Relaxed structures: BiITe on InSe

In the stack, the two sheets are strained by up to about 3% to share a cell.

The stack (Bi7I7In18Se18Te7), relaxed in r2SCAN+rVV10:
57
Lattice="11.782 0 0 -5.891 10.2035 0 0 0 26.704" pbc="T T F"
Se -0.001 2.266 6.955
Se 3.928 2.268 6.955
Se 7.855 2.268 6.955
Se -1.967 5.668 6.956
Se 1.966 5.666 6.956
Se 5.89 5.669 6.954
Se -3.929 9.072 6.954
Se 0.001 9.071 6.956
Se 3.93 9.069 6.954
In 0 0 8.282
In 3.927 0.001 8.275
In 7.858 0.001 8.276
In -1.963 3.4 8.277
In 1.963 3.398 8.277
In 5.891 3.402 8.278
In 0 6.8 8.271
In 3.928 6.803 8.277
In 7.852 6.805 8.276
In 0 6.797 11.044
In -0.002 0.002 11.067
In 3.927 0.007 11.055
In 7.867 0.003 11.057
In 1.961 3.392 11.062
In 5.893 3.403 11.064
In 9.817 3.396 11.061
In 3.929 6.802 11.063
In 7.844 6.809 11.056
Se -0.006 2.27 12.399
Se 3.933 2.268 12.393
Se 7.856 2.266 12.394
Se -1.972 5.678 12.364
Se 1.955 5.66 12.374
Se 5.89 5.672 12.396
Se -3.919 9.079 12.385
Se 0.009 9.064 12.356
Se 3.929 9.062 12.396
Te 9.567 0.663 15.952
Te 1.994 2.111 15.953
Te 6.199 3.571 15.951
Te -1.361 5.018 15.976
Te 2.845 6.496 15.966
Te 7.034 7.933 15.961
Te -0.543 9.409 15.984
Bi 0.309 0.172 17.62
Bi 4.516 1.635 17.63
Bi 8.723 3.081 17.626
Bi 1.155 4.539 17.629
Bi 5.361 5.999 17.629
Bi -2.22 7.456 17.634
Bi 1.998 8.918 17.63
I 7.043 1.144 19.658
I -0.529 2.598 19.653
I 3.676 4.056 19.663
I 7.886 5.514 19.659
I 0.31 6.973 19.654
I 4.516 8.433 19.655
I -3.059 9.885 19.655
